Relaxed surfaces of Ba2ZnN2 (I4/mmm)

Miller indices refer to the conventional cell with roughly a = 4.2 Å, c = 13.1 Å. A slab's termination, or an adsorbate's site, needn't be the most stable one. Unless it was free, the lattice is the bulk crystal's, which may come from another functional.

A (110) slab (10 Ba, 10 N and 5 Zn atoms), relaxed in r2SCAN:
25
Lattice="5.9037 0 0 -2.9518 6.4533 0 0 0 27.6073" pbc="T T F"
Ba 2.952 2.08 7.931
Ba 0 4.374 7.931
Zn 0 0 7.955
N 0 1.826 8.067
N 2.952 4.627 8.067
Zn 2.952 0 10.792
N 2.952 1.821 10.783
N 0 4.633 10.783
Ba 0 1.991 10.856
Ba 2.952 4.462 10.856
Zn 0 0 13.804
N 0 1.819 13.804
Ba 2.952 2.011 13.804
Ba 0 4.443 13.804
N 2.952 4.634 13.804
Zn 2.952 0 16.815
N 2.952 1.821 16.824
Ba 0 1.991 16.751
Ba 2.952 4.462 16.751
N 0 4.633 16.824
N 0 1.826 19.54
N 2.952 4.627 19.54
Zn 0 0 19.652
Ba 2.952 2.08 19.676
Ba 0 4.374 19.676

A (211) slab (12 Ba, 12 N and 6 Zn atoms), relaxed in r2SCAN:
30
Lattice="7.0964 0 0 3.4128 8.577 0 0 0 26.3111" pbc="T T F"
Ba 7.707 3.604 7.911
N 2.863 4.669 8.64
Zn 4.622 5.118 8.625
N 6.373 5.635 8.914
Ba 8.661 6.841 9.317
Ba 5.404 8.317 9.77
N 7.627 2.184 10.191
Zn 5.929 1.512 10.28
N 4.287 0.769 10.508
Ba 2.868 3.229 10.908
Ba 6.463 4.819 11.619
N 8.847 5.904 12.062
Zn 3.443 6.572 12.181
N 5.121 7.292 12.242
Ba 7.472 8.297 12.968
Ba 0.581 1.257 13.343
N 2.932 2.262 14.069
Zn 4.611 2.983 14.13
N 6.303 3.65 14.249
Ba 8.687 4.735 14.692
Ba 5.186 6.325 15.403
N 0.354 0.208 15.803
Zn 9.221 8.043 16.031
N 7.523 7.37 16.12
Ba 2.649 1.237 16.541
Ba 6.489 2.713 16.994
N 1.681 3.919 17.397
Zn 3.431 4.436 17.686
N 5.191 4.885 17.671
Ba 7.443 5.95 18.4

A (101) slab (8 Ba, 8 N and 4 Zn atoms), relaxed in r2SCAN:
20
Lattice="4.1745 0 0 -2.0873 6.7825 0 0 0 30.4517" pbc="T T F"
Ba 2.087 1.599 7.99
N 2.087 3.841 9.198
Zn 2.087 5.649 9.163
N 0 0.711 9.381
Ba 0 3.116 10.695
Ba 2.087 0.07 11.838
N 2.087 2.45 12.957
Zn 2.087 4.245 13.252
N 2.087 6.045 13.532
Ba 0 1.662 14.64
Ba 0 5.48 15.812
N 2.087 1.096 16.92
Zn 2.087 2.896 17.2
N 2.087 4.692 17.495
Ba 0 0.289 18.613
Ba 0 4.026 19.756
N 0 6.43 21.071
Zn 2.087 1.493 21.288
N 2.087 3.301 21.253
Ba 2.087 5.543 22.461
